Relaxed crystal structures

Ba3Sb2S7 (C2/c), relaxed in r2SCAN+rVV10:
{"group": "C2/c", "cell": {"a": 18.337, "b": 12.249, "c": 13.159, "beta": 110.14}, "sites": [["Ba", "8f", 0.0982, 0.0038, 0.1727], ["Ba", "8f", 0.1061, 0.4988, 0.1766], ["Ba", "8f", 0.131, 0.2551, 0.4428], ["Sb", "8f", 0.0836, 0.2769, 0.9079], ["Sb", "8f", 0.2304, 0.0283, 0.9897], ["S", "8f", 0.0523, 0.251, 0.6278], ["S", "8f", 0.0542, 0.2539, 0.1804], ["S", "8f", 0.0791, 0.4796, 0.9122], ["S", "8f", 0.0856, 0.0083, 0.9153], ["S", "8f", 0.1418, 0.2517, 0.1137], ["S", "8f", 0.2458, 0.1013, 0.6349], ["S", "8f", 0.2476, 0.1033, 0.362]]}

Ag5SbS4 (Cmc21), relaxed in r2SCAN+rVV10:
{"group": "Cmc2_1", "cell": {"a": 7.783, "b": 12.312, "c": 8.58}, "sites": [["Ag", "4a", 0, 0.1467, 0], ["Ag", "8b", 0.191, 0.0592, 0.3324], ["Ag", "8b", 0.1824, 0.3754, 0.1492], ["Sb", "4a", 0, 0.3275, 0.5634], ["S", "4a", 0, 0.0314, 0.635], ["S", "4a", 0, 0.4857, 0.9572], ["S", "8b", 0.2315, 0.2648, 0.3916]]}

Ag5SbS4 (Cc), relaxed in r2SCAN+rVV10:
{"group": "Cc", "cell": {"a": 7.787, "b": 12.332, "c": 8.573, "beta": 92.03}, "sites": [["Ag", "4a", 0, 0.1455, 0], ["Ag", "4a", 0.1608, 0.0779, 0.3114], ["Ag", "4a", 0.7835, 0.0477, 0.3499], ["Ag", "4a", 0.1388, 0.3687, 0.149], ["Ag", "4a", 0.7738, 0.3831, 0.1467], ["Sb", "4a", -0.0229, 0.3297, 0.5623], ["S", "4a", -0.0373, 0.0304, 0.6373], ["S", "4a", -0.0324, 0.4843, 0.9548], ["S", "4a", 0.2132, 0.2714, 0.3977], ["S", "4a", 0.7498, 0.2613, 0.3844]]}

Ag5SbS4 (Cc), relaxed in HSEsol:
{"group": "Cc", "cell": {"a": 7.698, "b": 12.313, "c": 8.654, "beta": 91.84}, "sites": [["Ag", "4a", 0, 0.1447, 0], ["Ag", "4a", 0.1788, 0.0764, 0.319], ["Ag", "4a", 0.7985, 0.054, 0.365], ["Ag", "4a", 0.15, 0.3776, 0.1599], ["Ag", "4a", 0.7758, 0.3807, 0.1485], ["Sb", "4a", -0.0211, 0.3296, 0.5597], ["S", "4a", -0.0298, 0.0242, 0.6485], ["S", "4a", -0.0254, 0.4831, 0.9628], ["S", "4a", 0.2157, 0.2724, 0.3981], ["S", "4a", 0.7511, 0.2634, 0.3859]]}

TlSb3S5 (P21/c), relaxed in r2SCAN+rVV10:
{"group": "P2_1/c", "cell": {"a": 7.247, "b": 15.568, "c": 8.985, "beta": 113.73}, "sites": [["Tl", "4e", 0.0096, 0.231, 0.0373], ["Sb", "4e", -0.0018, 0.0062, 0.2817], ["Sb", "4e", 0.4742, 0.5957, 0.1098], ["Sb", "4e", 0.4962, 0.1311, 0.9321], ["S", "4e", 0.2221, 0.0615, 0.6071], ["S", "4e", 0.2181, 0.6264, 0.8348], ["S", "4e", 0.2496, 0.053, 0.0041], ["S", "4e", 0.2943, 0.661, 0.2609], ["S", "4e", 0.3149, 0.2288, 0.3891]]}
